Relaxed structures: Ba4PoI4

In Ba4PoI4, one I atom in 12 (5-fold site) was replaced by S or Te. All runs used one cell of 27 atoms, in which the atoms and the lattice relaxed.

Ba4PoI4 (C2/m), relaxed in PBEsol:
{"group": "C2/m", "cell": {"a": 15.846, "b": 4.905, "c": 11.921, "beta": 119.68}, "sites": [["Ba", "4i", 0.1056, 0.5, 0.9098], ["Ba", "4i", 0.1979, 0, 0.2991], ["I", "4i", 0.0968, 0.5, 0.3994], ["I", "4i", 0.189, 0, 0.7814], ["Po", "2a", 0, 0, 0]]}

S substituting for I (5-fold site) in Ba4PoI4 (C2/m), 1 in 12, relaxed in r2SCAN:
27
Lattice="8.0915 -7.4336 -0.048 8.0915 7.4336 -0.048 -5.911 0 10.6001" pbc="T T T"
Ba 5.923 4.956 0.841
Ba 5.884 -4.939 0.926
Ba 5.884 -0.017 0.926
I 11.835 -0.01 2.143
I 3.743 2.488 2.191
I 3.702 -2.478 2.253
Ba 9.534 -2.478 3.07
Ba 1.435 0.043 3.146
Ba 9.526 2.435 3.098
I 7.293 -4.923 4.195
I 7.293 -0.032 4.195
I 7.338 4.956 4.163
I 2.941 4.956 6.294
I 2.801 -5.099 6.359
I 2.801 0.144 6.359
Ba 0.739 -2.478 7.408
Ba 8.611 -0.27 7.488
Ba 0.519 2.748 7.536
I 6.544 2.457 8.227
I -1.548 0.02 8.275
S 6.703 -2.478 8.643
Ba 4.575 -4.738 9.435
Ba 4.575 -0.218 9.435
Ba 4.395 4.956 9.535
Po 2.282 -7.337 10.517
Po 2.193 -2.478 10.531
Po 2.282 2.381 10.517

S substituting for I (5-fold site) in Ba4PoI4 (C2/m), 1 in 12, relaxed in PBEsol:
27
Lattice="7.9306 -7.2895 -0.041 7.9306 7.2895 -0.041 -5.7855 0 10.388" pbc="T T T"
Ba 5.802 4.86 0.837
Ba 5.741 -4.85 0.908
Ba 5.741 -0.009 0.908
I 11.597 -0.019 2.13
I 3.631 -2.43 2.23
I 3.666 2.449 2.171
Ba 9.328 -2.43 3.04
Ba 1.397 0.044 3.097
Ba 9.328 2.386 3.056
I 7.111 -4.833 4.116
I 7.111 -0.027 4.116
I 7.167 4.86 4.095
I 2.784 -5.018 6.236
I 2.784 0.159 6.236
I 2.922 4.86 6.174
Ba 0.758 -2.43 7.237
Ba 8.457 -0.26 7.322
Ba 0.526 2.689 7.363
I 6.427 2.42 8.05
I -1.504 0.009 8.091
S 6.58 -2.43 8.469
Ba 4.507 -4.656 9.263
Ba 4.507 -0.203 9.263
Ba 4.333 4.86 9.363
Po 2.244 -7.19 10.306
Po 2.152 -2.43 10.328
Po 2.244 2.33 10.306

Te substituting for I (5-fold site) in Ba4PoI4 (C2/m), 1 in 12, relaxed in r2SCAN:
27
Lattice="8.1884 -7.4908 -0.0468 8.1884 7.4908 -0.0468 -5.9805 0 10.6261" pbc="T T T"
Po 8.188 -2.497 -0.028
Ba 5.958 -4.977 0.956
Ba 5.958 -0.017 0.956
Ba 6.007 4.994 0.956
I 3.782 -2.497 2.24
I 11.951 -0.011 2.153
I 3.763 2.508 2.2
Ba 9.64 -2.497 3.105
Ba 1.479 -0.008 3.118
Ba 9.668 2.505 3.071
I 7.45 -5.014 4.174
I 7.45 0.02 4.174
I 7.47 4.994 4.221
I 2.882 -5.04 6.331
I 2.882 0.046 6.331
I 2.979 4.994 6.33
Ba 8.849 -0.102 7.419
Ba 0.75 -2.497 7.467
Ba 0.66 2.599 7.466
I -1.558 -0.001 8.347
I 6.63 2.498 8.3
Te 6.668 -2.497 8.468
Ba 4.471 -4.925 9.512
Ba 4.471 -0.068 9.512
Ba 4.445 4.994 9.595
Po 2.234 -7.455 10.564
Po 2.234 2.461 10.564

Te substituting for I (5-fold site) in Ba4PoI4 (C2/m), 1 in 12, relaxed in PBEsol:
27
Lattice="8.0158 -7.3496 -0.0467 8.0158 7.3496 -0.0467 -5.8554 0 10.4212" pbc="T T T"
Po 8.012 -2.45 -0.027
Ba 5.809 -4.891 0.928
Ba 5.809 -0.009 0.928
Ba 5.855 4.9 0.933
I 11.698 -0.011 2.135
I 3.7 -2.45 2.215
I 3.682 2.461 2.182
Ba 9.452 2.452 3.032
Ba 9.429 -2.45 3.063
Ba 1.436 -0.002 3.079
I 7.257 -4.917 4.09
I 7.257 0.017 4.09
I 7.285 4.9 4.137
I 2.86 -4.943 6.211
I 2.86 0.044 6.211
I 2.948 4.9 6.21
Ba 0.75 -2.45 7.301
Ba 8.677 -0.093 7.253
Ba 0.662 2.543 7.3
I 6.491 2.455 8.115
I -1.525 -0.005 8.162
Te 6.524 -2.45 8.265
Ba 4.394 -4.84 9.344
Ba 4.394 -0.06 9.344
Ba 4.367 4.9 9.413
Po 2.183 -7.318 10.361
Po 2.183 2.419 10.361
